Relaxed surfaces of InGeSe (R-3m)

Miller indices refer to the conventional cell with roughly a = 4.1 Å, c = 36.8 Å. A slab's termination, or an adsorbate's site, needn't be the most stable one. Unless it was free, the lattice is the bulk crystal's, which may come from another functional.

A (11-20) slab (12 Ge, 12 In and 12 Se atoms), relaxed in r2SCAN+rVV10:
36
Lattice="6.9558 0 0 2.3186 11.7152 0 0 0 26.3878" pbc="T T F"
Se 4.44 2.543 6.968
Ge 2.663 3.936 7.691
In 5.89 8.203 7.87
Se 1.42 2.07 8.884
Se 7.915 9.794 8.916
In 5.926 3.081 9.009
Ge 6.045 5.693 9.039
In 3.164 8.391 9.01
Ge 3.58 5.759 9.327
Se 4.786 1.687 11.033
Se 4.445 9.879 10.965
Ge 6.963 6.319 11.231
In 2.383 2.775 11.253
In 6.927 8.938 11.25
Ge 2.279 5.393 11.361
Ge 5.775 5.401 13.14
Se 1.216 1.402 13.193
In 5.882 2.774 13.179
Ge 3.499 6.314 13.248
In 3.393 8.941 13.209
Se 8.059 10.314 13.195
Ge 6.996 6.322 15.027
In 2.347 2.777 15.138
In 6.891 8.94 15.135
Ge 2.312 5.396 15.156
Se 4.829 1.836 15.423
Se 4.489 10.028 15.355
Ge 5.694 5.956 17.061
Ge 3.229 6.022 17.349
In 6.11 3.324 17.378
In 3.348 8.634 17.378
Se 1.36 1.921 17.471
Se 7.854 9.645 17.504
In 3.385 3.513 18.518
Ge 6.611 7.779 18.697
Se 4.834 9.172 19.42

A (11-20) slab (12 Ge, 12 In and 12 Se atoms), relaxed in r2SCAN+rVV10:
36
Lattice="6.9558 0 0 2.3186 11.7152 0 0 0 24.3798" pbc="T T F"
Ge 6.68 6.04 6.774
Se 4.749 1.826 6.908
Se 4.548 10.006 6.947
In 6.618 8.606 7.435
In 2.626 2.971 7.546
Ge 1.884 5.489 7.703
In 3.461 9.042 9.041
In 5.812 2.761 9.076
Ge 5.86 5.404 9.139
Se 8.034 10.137 9.093
Se 1.171 1.49 9.163
Ge 3.55 6.4 9.225
Se 4.635 1.56 11.143
In 2.303 2.79 11.204
Ge 2.299 5.433 11.167
Ge 6.944 6.293 11.167
In 6.964 8.923 11.186
Se 4.639 10.169 11.155
In 3.496 8.92 13.139
Se 1.16 1.54 13.187
In 5.79 2.787 13.157
Ge 5.811 5.417 13.176
Ge 3.5 6.276 13.176
Se 8.12 10.15 13.2
Ge 2.248 5.31 15.118
Ge 6.895 6.306 15.203
Se 4.627 10.219 15.179
Se 4.721 1.572 15.25
In 2.338 2.668 15.302
In 6.943 8.949 15.267
Ge 3.914 6.221 16.64
In 3.173 8.738 16.797
In 6.137 3.103 16.908
Se 1.25 1.704 17.396
Se 8.005 9.883 17.434
Ge 6.075 5.669 17.569

A (11-20) slab (18 Ge, 18 In and 18 Se atoms), relaxed in r2SCAN+rVV10 with the first 18 atoms held:
54
Lattice="6.9558 0 0 2.3186 11.7152 0 0 0 30.4037" pbc="T T F"
Se 1.159 1.568 13.194
In 5.796 2.826 13.194
Ge 5.796 5.446 13.194
Ge 3.478 6.269 13.194
In 3.478 8.889 13.194
Se 8.115 10.147 13.194
Se 4.637 1.568 15.202
In 2.319 2.826 15.202
Ge 2.319 5.446 15.202
Ge 6.956 6.269 15.202
In 6.956 8.889 15.202
Se 4.637 10.147 15.202
Se 1.159 1.568 17.21
In 5.796 2.826 17.21
Ge 5.796 5.446 17.21
Ge 3.478 6.269 17.21
In 3.478 8.889 17.21
Se 8.115 10.147 17.21
Ge 6.676 6.048 6.786
Se 4.75 1.828 6.92
Se 4.536 10.011 6.971
In 6.611 8.616 7.444
In 2.624 2.974 7.548
Ge 1.881 5.494 7.704
In 5.813 2.759 9.088
In 3.455 9.045 9.07
Se 8.028 10.148 9.101
Se 1.175 1.489 9.171
Ge 5.856 5.4 9.153
Ge 3.547 6.4 9.232
Se 4.646 1.582 11.174
In 2.313 2.804 11.19
Ge 2.301 5.443 11.188
Ge 6.942 6.295 11.179
In 6.946 8.924 11.178
Se 4.618 10.158 11.198
Se 4.656 1.558 19.206
In 2.328 2.791 19.226
Ge 2.332 5.42 19.225
Ge 6.973 6.273 19.216
In 6.961 8.911 19.213
Se 4.628 10.134 19.23
Ge 5.727 5.315 21.172
Se 8.099 10.226 21.233
Se 1.246 1.567 21.303
In 5.819 2.67 21.334
Ge 3.418 6.315 21.25
In 3.462 8.956 21.316
Ge 7.393 6.221 22.7
In 6.65 8.741 22.856
In 2.664 3.1 22.96
Se 4.739 1.704 23.433
Se 4.524 9.887 23.484
Ge 2.599 5.667 23.618
